Relaxed structures from a DFT study of interstitial H in BAs (F-43m)

They can include metastable forms and reference structures, such as a clean host or a free molecule. Learned potentials proposed many of the starting structures, and made any amorphous part.

A periodic cell (As128B128H, charge +1), relaxed in r2SCAN:
257
Lattice="-9.569 9.569 9.569 9.569 -9.569 9.569 9.569 9.569 -9.569" pbc="T T T"
B 9.566 7.184 -7.178
B 7.174 9.572 -7.175
As 8.375 5.987 -5.985
As 5.977 8.378 -5.978
B 4.787 4.786 -4.784
B 7.173 7.177 -4.784
B 11.959 7.176 -4.785
B 4.781 9.572 -4.781
B 9.566 9.569 -4.784
B 7.174 11.961 -4.783
As 3.589 3.588 -3.589
As 8.374 3.587 -3.581
As 13.172 3.588 -3.571
As 5.981 5.98 -3.587
As 10.764 5.981 -3.588
As 3.587 8.373 -3.587
As 8.372 8.373 -3.588
As 5.979 10.765 -3.587
As 3.588 13.156 -3.588
B 4.785 2.393 -2.392
B 9.571 2.389 -2.386
B 14.362 2.391 -2.382
B 2.392 4.785 -2.393
B 7.176 4.785 -2.389
B 11.961 4.783 -2.39
B 4.783 7.177 -2.391
B 9.566 7.175 -2.392
B 2.39 9.57 -2.391
B 7.175 9.568 -2.392
B 4.784 11.962 -2.39
B 2.394 14.356 -2.392
As 3.589 1.196 -1.196
As 8.371 1.195 -1.192
As 13.158 1.199 -1.19
As 1.197 3.588 -1.197
As 5.98 3.588 -1.195
As 10.765 3.589 -1.193
As 3.588 5.98 -1.197
As 8.373 5.98 -1.195
As 1.195 8.373 -1.196
As 5.981 8.372 -1.196
As 10.764 8.372 -1.196
As 3.589 10.763 -1.196
As 8.372 10.763 -1.196
B 0 0.003 -0.001
B 4.783 -0.001 0
B 9.566 0 0.004
B 14.351 0.006 0.005
B 2.392 2.392 -0.001
B 7.175 2.392 0.001
B 11.96 2.394 0.003
B 0 4.783 0
B 4.784 4.784 0.001
B 9.569 4.785 0.001
B 2.392 7.175 0.002
B 7.177 7.176 0.001
B -0.007 9.566 0.007
B 4.786 9.567 0.002
B 9.568 9.568 -0.001
B 2.397 11.964 0.007
As 3.588 -1.196 1.197
As 8.371 -1.197 1.198
As 13.144 -1.184 1.196
As 17.939 -1.188 1.195
As 1.196 1.197 1.196
As 5.979 1.195 1.197
As 10.761 1.199 1.198
As 15.549 1.199 1.199
As -1.196 3.588 1.197
As 3.588 3.587 1.195
As 8.373 3.588 1.197
As 13.157 3.589 1.198
As 1.196 5.977 1.196
As 5.985 5.975 1.196
As 10.766 5.981 1.196
As -1.195 8.366 1.198
As 3.604 8.356 1.197
As 8.373 8.372 1.196
As 1.24 10.719 1.196
As 5.982 10.764 1.196
As 3.595 13.156 1.198
As 1.197 15.557 1.203
H -0.745 12.36 1.988
B 9.566 -2.392 2.395
B 14.329 -2.369 2.402
B 2.391 0 2.391
B 7.174 -0.001 2.393
B 11.954 0.007 2.396
B -0.002 2.392 2.391
B 4.783 2.391 2.391
B 9.567 2.393 2.393
B 14.352 2.394 2.394
B -2.394 4.783 2.393
B 2.391 4.781 2.391
B 7.178 4.782 2.392
B 11.961 4.786 2.392
B 0.002 7.17 2.396
B 4.793 7.166 2.394
B 9.57 7.177 2.391
B 2.422 9.538 2.405
B -2.382 9.565 2.392
B 7.178 9.569 2.391
B 4.789 11.958 2.395
B 2.397 14.347 2.39
B 0.194 11.762 2.591
As 3.589 -3.588 3.59
As 8.372 -3.588 3.59
As 13.152 -3.588 3.591
As 1.196 -1.193 3.589
As 5.979 -1.197 3.588
As 10.763 -1.196 3.59
As -1.197 1.197 3.59
As 3.586 1.195 3.587
As 8.372 1.195 3.587
As 13.155 1.198 3.59
As -3.59 3.588 3.59
As 1.192 3.587 3.586
As 5.98 3.586 3.585
As 10.765 3.589 3.587
As -1.198 5.977 3.59
As 3.589 5.975 3.586
As 8.374 5.981 3.586
As -3.589 8.371 3.59
As 1.204 8.354 3.597
As 5.984 8.372 3.586
As 3.602 10.758 3.595
As 1.239 13.158 3.634
As -1.187 10.695 3.659
B 4.786 -4.786 4.787
B 9.568 -4.784 4.786
B 7.175 -2.392 4.786
B 11.958 -2.391 4.788
B 4.781 -0.003 4.782
B 9.566 0 4.785
B 2.384 2.389 4.778
B 7.174 2.391 4.781
B 11.96 2.394 4.785
B -4.786 4.785 4.785
B -0.003 4.781 4.785
B 4.782 4.78 4.779
B 9.569 4.786 4.782
B -2.392 7.173 4.787
B 2.398 7.165 4.79
B 7.179 7.179 4.779
B 0.019 9.522 4.832
B -4.784 9.57 4.784
B 4.792 9.564 4.79
B 2.422 11.948 4.816
B -2.382 11.961 4.789
B -0.007 14.347 4.787
As 8.373 -5.98 5.981
As 5.981 -3.588 5.982
As 10.764 -3.588 5.982
As 3.587 -1.197 5.981
As 8.372 -1.196 5.981
As 1.194 1.195 5.981
As 5.977 1.194 5.975
As 10.765 1.195 5.978
As -1.198 3.587 5.981
As 3.575 3.589 5.969
As 8.37 3.59 5.973
As -3.59 5.978 5.982
As 1.192 5.975 5.983
As 5.973 5.988 5.967
As 10.767 5.981 5.977
As -1.197 8.348 6.006
As -5.98 8.373 5.981
As 3.588 8.372 5.982
As 8.371 8.381 5.973
As -3.589 10.764 5.983
As 1.204 10.756 6
As 5.984 10.768 5.982
B 9.57 -7.175 7.176
B 7.177 -4.785 7.178
B 4.783 -2.393 7.177
B 9.566 -2.392 7.178
B 2.389 -0.003 7.176
B 7.173 0 7.177
B -0.003 2.39 7.177
B 4.76 2.383 7.154
B 9.566 2.394 7.17
B -2.393 4.783 7.178
B 2.385 4.78 7.175
B 7.167 4.792 7.156
B -4.784 7.177 7.177
B 0.001 7.162 7.192
B 4.782 7.178 7.176
B 9.578 7.194 7.16
B -7.175 9.571 7.175
B -2.392 9.566 7.181
B 2.398 9.563 7.189
B 7.179 9.575 7.175
As 5.932 3.609 8.326
As 8.352 6.017 8.337
As 8.374 -8.37 8.373
As 5.985 -5.98 8.378
As 3.588 -3.588 8.374
As 8.373 -3.589 8.373
As 5.981 -1.197 8.374
As 3.583 1.194 8.372
As 8.375 1.201 8.366
As -3.588 3.587 8.374
As 1.192 3.586 8.374
As 10.766 3.581 8.366
As -5.979 5.98 8.374
As -1.198 5.972 8.382
As 3.572 5.988 8.365
As -8.371 8.377 8.373
As -3.59 8.372 8.376
As 1.192 8.371 8.379
As 5.973 8.387 8.366
B 7.122 2.393 9.512
B 9.587 4.826 9.527
B 7.178 -7.176 9.572
B 4.784 -4.785 9.57
B 2.392 -2.391 9.569
B 7.176 -2.395 9.569
B 4.787 0 9.568
B -2.392 2.391 9.569
B 2.388 2.391 9.568
B -4.783 4.785 9.569
B -0.002 4.779 9.574
B 4.761 4.794 9.56
B -7.175 7.177 9.567
B -2.393 7.175 9.571
B 2.385 7.179 9.573
B 7.167 7.198 9.562
As 8.152 3.816 10.538
As 5.933 6.028 10.745
As 5.98 -3.59 10.766
As 3.589 -1.195 10.766
As 1.194 1.195 10.766
As 5.978 1.203 10.771
As -1.197 3.586 10.768
As 3.58 3.59 10.764
As -3.588 5.98 10.767
As 1.192 5.98 10.768
B 4.785 -2.393 11.961
B 2.392 0 11.96
B -0.001 2.392 11.962
B 4.778 2.395 11.959
B -2.392 4.784 11.963
B 2.388 4.786 11.963
B 7.122 4.842 11.961
B -4.785 7.175 11.961
As 3.589 -3.588 13.158
As 1.196 -1.196 13.156
As -1.196 1.197 13.157
As 3.586 1.196 13.158
As -3.587 3.589 13.159
As 1.194 3.588 13.159
As 5.978 3.583 13.151
B 0.002 0.004 14.35
B 2.394 -2.391 14.352
B -2.391 2.393 14.354
B 2.392 2.394 14.353
As 1.196 1.197 15.55

A periodic cell (As128B128H, net moment 1 μB), relaxed in r2SCAN:
257
Lattice="-9.569 9.569 9.569 9.569 -9.569 9.569 9.569 9.569 -9.569" pbc="T T T"
B 9.568 9.568 -9.569
As 13.154 5.981 -5.979
As 10.76 8.373 -5.978
As 8.367 10.76 -5.983
As 5.979 13.153 -5.978
B 14.349 4.786 -4.782
B 7.166 7.131 -4.829
B 11.957 7.178 -4.783
B 9.552 9.564 -4.781
B 7.171 11.945 -4.781
B 4.785 14.351 -4.783
As 13.154 3.59 -3.587
As 5.969 5.964 -3.598
As 10.76 5.983 -3.588
As 8.346 8.314 -3.646
As 5.921 10.739 -3.646
As 3.589 13.153 -3.588
B 6.965 9.358 -2.602
B 4.783 2.389 -2.389
B 9.568 2.392 -2.393
B 14.351 2.394 -2.392
B 7.171 4.78 -2.396
B 11.957 4.787 -2.392
B 4.738 7.131 -2.401
B 9.552 7.179 -2.396
B 4.786 11.945 -2.396
B 2.393 14.35 -2.392
H 7.663 10.055 -1.902
As 3.586 1.194 -1.194
As 8.37 1.196 -1.197
As 13.155 1.198 -1.197
As 17.939 1.195 -1.196
As 5.978 3.586 -1.195
As 10.762 3.59 -1.197
As 15.547 3.589 -1.195
As 3.561 5.955 -1.198
As 8.367 5.978 -1.2
As 5.921 8.314 -1.222
As 3.585 10.761 -1.2
As 1.196 13.156 -1.197
As 1.196 17.94 -1.195
B 4.782 -0.001 0.002
B 14.352 0.002 -0.002
B 2.389 2.39 0.002
B 7.174 2.392 0
B 11.958 2.393 -0.002
B 16.743 2.392 0
B 4.779 4.781 -0.001
B 9.565 4.786 -0.002
B 2.388 7.173 -0.001
B 7.171 7.179 -0.016
B -0.001 9.568 0
B 4.786 9.564 -0.016
B 2.392 11.959 -0.002
As 3.585 -1.196 1.198
As 8.369 -1.194 1.196
As 1.193 1.195 1.198
As 5.978 1.196 1.197
As 10.755 1.197 1.187
As 15.546 1.196 1.194
As -1.199 3.587 1.198
As 3.585 3.586 1.198
As 8.37 3.59 1.195
As 13.154 3.59 1.195
As 1.193 5.979 1.198
As 5.979 5.983 1.192
As 10.762 5.983 1.195
As -1.197 8.371 1.197
As 3.589 8.373 1.192
As 8.37 8.381 1.19
As 1.196 10.764 1.195
As 5.988 10.763 1.19
As 3.589 13.155 1.194
As 1.196 15.548 1.195
B 4.78 -2.39 2.394
B 9.564 -2.386 2.396
B 2.388 0 2.395
B 7.173 0.001 2.393
B 11.944 0.001 2.376
B 16.74 -0.004 2.388
B -0.003 2.39 2.394
B 4.781 2.392 2.394
B 9.565 2.393 2.39
B 14.348 2.391 2.39
B -2.394 4.781 2.395
B 2.39 4.783 2.394
B 7.175 4.787 2.39
B 11.959 4.786 2.391
B -0.001 7.175 2.394
B 4.785 7.178 2.39
B 9.567 7.181 2.389
B -2.392 9.567 2.393
B 2.393 9.569 2.39
B 7.179 9.572 2.392
B 0 11.959 2.39
B 4.788 11.96 2.389
B 2.392 14.352 2.391
B -0.002 16.741 2.39
As 8.371 -3.569 3.608
As 5.977 -1.194 3.591
As 10.758 -1.193 3.586
As 15.538 -1.207 3.572
As 3.585 1.197 3.592
As 8.37 1.198 3.588
As 13.13 1.193 3.563
As 1.193 3.586 3.591
As 5.98 3.59 3.587
As 10.762 3.59 3.587
As -1.197 5.978 3.592
As 3.588 5.981 3.587
As 8.372 5.984 3.586
As 13.157 5.979 3.59
As -3.587 8.371 3.591
As 1.197 8.373 3.587
As 5.981 8.375 3.587
As -1.196 10.763 3.588
As 3.59 10.766 3.586
As -3.587 13.151 3.586
As 1.196 13.155 3.587
As -1.2 15.524 3.563
B 14.307 -0.01 4.74
B 9.564 -4.781 4.792
B 7.174 -2.38 4.797
B 11.948 -2.398 4.779
B 4.781 0.002 4.787
B 9.565 0.002 4.785
B 2.387 2.392 4.789
B 7.175 2.394 4.784
B 11.957 2.391 4.781
B -0.002 4.781 4.789
B 4.786 4.786 4.782
B 9.568 4.786 4.783
B -2.392 7.175 4.787
B 2.392 7.179 4.782
B 7.177 7.178 4.783
B 11.961 7.174 4.787
B -4.774 9.567 4.797
B 0 9.568 4.784
B 4.785 9.571 4.783
B -2.391 11.958 4.785
B 2.392 11.961 4.783
B -0.002 14.35 4.781
As 8.369 -5.981 5.983
As 5.978 -3.586 5.984
As 10.758 -3.591 5.984
As 3.585 -1.194 5.983
As 8.37 -1.19 5.987
As 13.139 -1.207 5.971
As 1.189 1.194 5.989
As 5.979 1.197 5.981
As 10.762 1.196 5.979
As -1.199 3.582 5.989
As 3.591 3.593 5.981
As 8.372 3.589 5.979
As -3.588 5.978 5.983
As 1.199 5.985 5.981
As 5.982 5.983 5.979
As 10.766 5.978 5.982
As -5.979 8.371 5.984
As -1.196 8.373 5.981
As 3.59 8.375 5.979
As 8.373 8.373 5.981
As -3.583 10.763 5.987
As 1.196 10.765 5.979
As 5.979 10.766 5.981
As -5.985 13.151 5.984
As -1.197 13.155 5.979
B 7.173 -4.784 7.179
B 11.944 -4.801 7.178
B 4.781 -2.391 7.179
B 9.565 -2.392 7.179
B 2.391 0.003 7.181
B 7.175 0.003 7.18
B 11.955 -0.004 7.173
B 4.785 2.394 7.176
B 9.567 2.392 7.176
B 0.064 2.458 7.183
B -2.39 4.784 7.181
B 2.426 4.82 7.175
B 7.177 4.785 7.175
B -4.784 7.175 7.179
B 0 7.178 7.176
B 4.795 7.189 7.175
B 9.569 7.175 7.177
B -7.177 9.567 7.179
B -2.391 9.568 7.18
B 2.392 9.57 7.175
B 7.178 9.572 7.176
As 10.755 -5.99 8.374
As 3.585 -3.585 8.374
As 8.37 -3.589 8.375
As 1.189 -1.188 8.371
As 5.979 -1.196 8.375
As 10.762 -1.198 8.374
As 3.591 1.199 8.376
As 8.372 1.195 8.372
As -3.581 3.582 8.371
As 1.247 3.641 8.381
As 5.982 3.588 8.371
As -5.979 5.978 8.374
As -1.195 5.985 8.376
As 3.607 6 8.373
As 8.373 5.98 8.372
As -3.59 8.373 8.375
As 1.195 8.375 8.371
As 5.985 8.379 8.372
As -0.902 1.491 8.668
B 4.781 -4.783 9.569
B 9.565 -4.787 9.571
B 2.387 -2.388 9.569
B 7.175 -2.393 9.571
B 0.064 0.006 9.635
B 4.785 -0.001 9.571
B 2.41 2.401 9.578
B 7.177 2.388 9.565
B -2.387 2.458 9.635
B -4.781 4.781 9.569
B 0.008 4.803 9.578
B 4.79 4.788 9.566
B 9.569 4.782 9.567
B -7.177 7.175 9.569
B -2.395 7.178 9.571
B 2.394 7.183 9.566
B 7.178 7.177 9.567
B -0.006 9.57 9.565
As 5.98 -3.591 10.767
As 3.591 -1.196 10.77
As 1.247 1.203 10.818
As 5.982 1.194 10.765
As -1.19 3.641 10.818
As 3.6 3.594 10.771
As 8.373 3.579 10.756
As -3.59 5.985 10.77
As 1.2 5.993 10.771
As 5.982 5.978 10.76
As 3.584 8.376 10.76
As 8.372 8.371 10.763
B 7.176 4.768 11.945
B 4.786 -2.395 11.963
B 2.426 -0.002 11.997
B 0.008 2.401 11.98
B 4.79 2.389 11.965
B -2.395 4.819 11.997
B 2.392 4.786 11.963
B 4.778 7.171 11.95
As 1.199 -1.196 13.162
As -1.195 1.199 13.162
As 3.607 1.195 13.178
As -3.59 3.593 13.162
As 1.2 3.594 13.17
As 3.585 5.979 13.156
B 4.778 4.773 14.348
B 0 -0.001 14.356
B -2.395 2.394 14.356
B 2.394 2.389 14.361
As 1.195 1.194 15.552
B -0.006 2.388 16.747

A periodic cell (As128B128H, charge -1), relaxed in r2SCAN:
257
Lattice="-9.569 9.569 9.569 9.569 -9.569 9.569 9.569 9.569 -9.569" pbc="T T T"
As 8.373 8.373 -8.373
B 9.529 7.166 -7.166
B 7.166 9.529 -7.166
As 8.372 5.968 -5.968
As 13.151 5.983 -5.983
As 5.968 8.372 -5.968
As 10.749 8.364 -5.987
As 8.363 10.75 -5.987
As 5.982 13.151 -5.983
B 4.781 4.782 -4.782
B 9.561 4.773 -4.773
B 7.171 7.171 -4.781
B 11.953 7.179 -4.787
B 4.772 9.561 -4.773
B 9.566 9.566 -4.787
B 7.178 11.953 -4.787
As 3.586 3.586 -3.586
As 8.374 3.581 -3.581
As 13.155 3.589 -3.589
As 5.979 5.979 -3.586
As 10.762 5.978 -3.589
As 3.581 8.374 -3.581
As 8.37 8.371 -3.59
As 5.977 10.762 -3.589
As 3.588 13.156 -3.589
B 4.79 2.391 -2.391
B 9.568 2.387 -2.387
B 14.352 2.393 -2.393
B 2.39 4.791 -2.391
B 7.178 4.784 -2.39
B 11.959 4.785 -2.392
B 4.783 7.178 -2.39
B 9.568 7.177 -2.393
B 2.387 9.568 -2.387
B 7.176 9.569 -2.393
B 4.784 11.959 -2.392
B 2.393 14.352 -2.393
As 3.597 1.197 -1.197
As 8.373 1.194 -1.194
As 13.16 1.194 -1.194
As 1.196 3.598 -1.197
As 5.984 3.592 -1.195
As 10.765 3.587 -1.195
As 3.591 5.985 -1.195
As 8.374 5.982 -1.196
As 1.194 8.373 -1.194
As 5.981 8.375 -1.196
As 3.586 10.766 -1.195
As 1.194 13.16 -1.194
H 1.093 1.094 -1.094
B 0.402 0.402 -0.402
B 4.788 0.001 -0.001
B 9.569 0.001 -0.001
B 14.355 -0.003 0.003
B 2.439 2.44 0.027
B 7.177 2.393 0.002
B 11.962 2.391 -0.001
B 16.734 2.389 0.002
B 0.001 4.789 -0.001
B 4.805 4.805 0.003
B 9.569 4.784 0
B 2.393 7.178 0.002
B 7.184 7.184 0.001
B 0 9.569 0
B 4.784 9.57 0
B 2.39 11.963 -0.001
B -0.003 14.356 0.003
B 2.389 16.734 0.002
As 3.582 -1.194 1.194
As 8.372 -1.193 1.193
As 13.158 -1.198 1.199
As 1.245 1.246 1.23
As 5.981 1.198 1.198
As 10.766 1.195 1.196
As 15.555 1.181 1.205
As -1.194 3.582 1.194
As 3.622 3.623 1.202
As 8.374 3.589 1.197
As 13.16 3.584 1.195
As 1.197 5.981 1.198
As 5.993 5.993 1.197
As 10.766 5.98 1.196
As -1.193 8.372 1.193
As 3.589 8.374 1.197
As 8.376 8.376 1.197
As 1.195 10.766 1.196
As 5.979 10.766 1.196
As -1.199 13.159 1.199
As 3.584 13.16 1.195
As 1.18 15.556 1.205
B 4.779 -2.39 2.39
B 9.567 -2.385 2.385
B 14.35 -2.398 2.398
B 2.389 -0.002 2.404
B 7.176 0.002 2.392
B 11.961 0 2.392
B -0.002 2.389 2.404
B 4.791 2.399 2.397
B 9.57 2.391 2.392
B 14.356 2.384 2.39
B -2.39 4.78 2.39
B 2.398 4.791 2.397
B 7.18 4.788 2.395
B 11.963 4.78 2.388
B 0.002 7.177 2.392
B 4.787 7.18 2.395
B 9.571 7.177 2.392
B -2.385 9.568 2.385
B 2.391 9.57 2.392
B 7.176 9.571 2.392
B -0.001 11.962 2.392
B 4.78 11.964 2.388
B -2.398 14.35 2.398
B 2.384 14.356 2.39
As 8.371 -3.576 3.576
As 13.154 -3.59 3.59
As 5.977 -1.194 3.587
As 10.764 -1.194 3.587
As 3.59 1.196 3.591
As 8.373 1.197 3.589
As 13.157 1.193 3.591
As 1.196 3.591 3.591
As 5.985 3.59 3.594
As 10.766 3.586 3.587
As -1.194 5.978 3.587
As 3.59 5.986 3.594
As 8.375 5.982 3.591
As 13.159 5.975 3.583
As -3.576 8.372 3.576
As 1.197 8.373 3.59
As 5.982 8.375 3.591
As -1.195 10.765 3.587
As 3.586 10.766 3.587
As -3.59 13.155 3.59
As 1.193 13.158 3.591
As 5.975 13.159 3.584
B 4.78 -4.782 4.782
B 9.566 -4.764 4.764
B 7.174 -2.389 4.781
B 11.959 -2.391 4.785
B 4.786 0.003 4.787
B 9.569 0.001 4.785
B 2.393 2.393 4.786
B 7.18 2.395 4.789
B 11.961 2.39 4.784
B -4.782 4.78 4.782
B 0.003 4.786 4.787
B 4.787 4.787 4.789
B 9.572 4.782 4.783
B -2.389 7.174 4.781
B 2.394 7.181 4.789
B 7.179 7.179 4.789
B -4.764 9.566 4.764
B 0 9.569 4.785
B 4.782 9.572 4.783
B -2.391 11.959 4.785
B 2.39 11.961 4.784
As 8.367 -5.946 5.946
As -5.947 8.368 5.946
As 5.975 -3.583 5.979
As 10.763 -3.584 5.977
As 3.584 -1.195 5.978
As 8.371 -1.195 5.98
As 1.194 1.194 5.978
As 5.981 1.197 5.983
As 10.764 1.197 5.982
As -1.195 3.584 5.978
As 3.588 3.589 5.982
As 8.373 3.591 5.985
As -3.584 5.975 5.979
As 1.197 5.982 5.983
As 5.982 5.983 5.987
As 10.765 5.978 5.978
As -1.195 8.372 5.98
As 3.591 8.374 5.985
As 8.375 8.375 5.987
As -3.585 10.764 5.977
As 1.196 10.764 5.982
As 5.977 10.765 5.978
B 9.541 -7.13 7.13
B -7.13 9.542 7.13
B 7.172 -4.778 7.171
B 4.78 -2.388 7.174
B 9.567 -2.391 7.176
B 2.39 0.001 7.175
B 7.177 0.001 7.178
B 0 2.391 7.175
B 4.784 2.393 7.179
B 9.569 2.394 7.178
B -2.389 4.78 7.174
B 2.392 4.785 7.179
B 7.178 4.787 7.185
B -4.778 7.172 7.171
B 0.001 7.177 7.178
B 4.787 7.179 7.185
B 9.567 7.165 7.18
B -2.392 9.568 7.176
B 2.393 9.57 7.178
B 7.165 9.567 7.18
As 8.338 -8.323 8.323
As -8.324 8.339 8.323
As 5.977 -5.978 8.373
As 3.586 -3.587 8.372
As 8.371 -3.588 8.371
As 1.195 -1.196 8.372
As 5.979 -1.196 8.372
As -1.196 1.195 8.372
As 3.586 1.195 8.372
As 8.373 1.197 8.374
As -3.588 3.586 8.372
As 1.195 3.587 8.372
As 5.977 3.589 8.376
As -5.979 5.978 8.373
As -1.196 5.98 8.372
As 3.588 5.978 8.376
As 8.363 5.987 8.388
As -3.588 8.371 8.371
As 1.197 8.373 8.374
As 5.986 8.364 8.388
B 4.782 -4.783 9.566
B 2.391 -2.392 9.568
B 7.176 -2.392 9.567
B 0 0.001 9.569
B 4.784 0 9.568
B -2.392 2.391 9.568
B 2.387 2.387 9.57
B 7.176 2.393 9.569
B -4.783 4.782 9.566
B 0 4.784 9.568
B 4.772 4.773 9.577
B -2.393 7.177 9.567
B 2.392 7.177 9.569
B 7.166 7.166 9.609
As 5.982 -3.591 10.763
As 3.589 -1.197 10.764
As 1.194 1.194 10.765
As 5.981 1.196 10.763
As -1.198 3.589 10.764
As 3.581 3.581 10.764
As -3.592 5.982 10.763
As 1.195 5.982 10.763
As 5.968 5.968 10.766
B 4.787 -2.395 11.958
B 2.393 -0.001 11.96
B -0.002 2.393 11.96
B 4.783 2.39 11.96
B -2.395 4.788 11.958
B 2.39 4.784 11.96
As 1.197 -1.198 13.157
As -1.198 1.198 13.157
As 3.591 1.195 13.153
As 1.194 3.592 13.153
B 2.398 -2.397 14.347
B 0.001 0.001 14.349
B -2.397 2.399 14.347
B 2.39 2.391 14.347
As 1.196 1.197 15.54
